Relaxed structures from a DFT study of the Σ21 (111) twist grain boundary in fcc Au

They can include metastable forms and reference structures, such as a clean host or a free molecule. Learned potentials proposed many of the starting structures, and made any amorphous part.

One form of the boundary (Au84), relaxed in r2SCAN:
84
Lattice="6.6824 3.8581 -0.0002 -6.6824 3.8581 0.0003 -0.0045 0.0026 28.9125" pbc="T T T"
Au 1.117 1.936 1.186
Au -1.753 2.48 1.174
Au -4.619 3.038 1.202
Au 5.887 3.575 1.188
Au 3.028 4.135 1.195
Au 0.164 4.684 1.2
Au -2.709 5.234 1.187
Au -0.474 1.375 3.53
Au -3.351 1.938 3.567
Au 4.29 3.018 3.577
Au 1.454 3.59 3.591
Au -1.435 4.139 3.552
Au -4.299 4.699 3.588
Au 0.479 6.33 3.597
Au -0.143 3.016 5.898
Au 4.592 4.703 5.898
Au 2.677 2.462 6.039
Au -2.985 3.607 5.951
Au -5.918 4.109 5.954
Au 1.77 5.257 6.031
Au -1.112 5.795 5.977
Au -2.551 5.48 8.418
Au 0.324 6.092 8.425
Au 1.272 1.15 8.505
Au -3.509 2.718 8.503
Au 2.23 3.865 8.479
Au -0.66 3.315 8.558
Au 5.115 4.401 8.558
Au -1.916 2.207 10.926
Au 0.958 2.757 10.904
Au 3.807 3.297 10.88
Au -6.672 3.856 10.89
Au -3.807 4.416 10.868
Au -0.962 4.985 10.865
Au 1.898 5.511 10.86
Au -0.319 1.653 13.283
Au 2.544 2.202 13.27
Au -5.086 3.307 13.254
Au -2.226 3.866 13.27
Au 0.63 4.415 13.257
Au 3.49 4.958 13.269
Au -1.277 6.621 13.262
Au -3.496 2.761 15.644
Au 2.22 3.853 15.643
Au -2.549 5.517 15.643
Au 0.314 6.067 15.63
Au 1.271 1.098 15.651
Au -0.636 3.305 15.656
Au 5.081 4.412 15.658
Au 0.956 2.735 18.048
Au 3.802 3.304 18.044
Au 6.667 3.864 18.023
Au -3.813 4.422 18.033
Au -0.963 4.963 18.008
Au 1.911 5.512 17.986
Au -1.904 2.208 18.053
Au -5.12 3.319 20.355
Au -2.236 3.855 20.433
Au 0.655 4.404 20.354
Au 3.503 5.001 20.41
Au -1.278 6.57 20.407
Au -0.33 1.628 20.487
Au 2.545 2.239 20.495
Au 1.107 1.925 22.936
Au -1.775 2.462 22.882
Au -2.683 5.258 22.874
Au -4.598 3.017 23.014
Au 5.912 3.611 22.959
Au 2.979 4.112 22.961
Au 0.137 4.703 23.015
Au -0.485 1.389 25.316
Au 4.293 3.02 25.324
Au -1.459 4.129 25.321
Au -4.296 4.701 25.336
Au 3.345 5.781 25.346
Au 1.43 3.581 25.361
Au 0.469 6.344 25.383
Au 2.703 2.485 27.726
Au -0.17 3.036 27.713
Au -3.034 3.584 27.718
Au -5.893 4.145 27.725
Au 4.613 4.682 27.711
Au 1.747 5.239 27.739
Au -1.123 5.783 27.726

The cleaved cell (Au6), relaxed in r2SCAN with forces of up to 0.13 eV/Å left:
6
Lattice="2.8639 -0.5512 0 -0.9546 2.7558 0 0 0 27.2876" pbc="T T F"
Au 0.321 1.655 7.725
Au 1.594 0.553 10.092
Au 0.003 0.002 12.461
Au 0.321 1.655 14.827
Au 1.594 0.553 17.196
Au 0.003 0.002 19.563
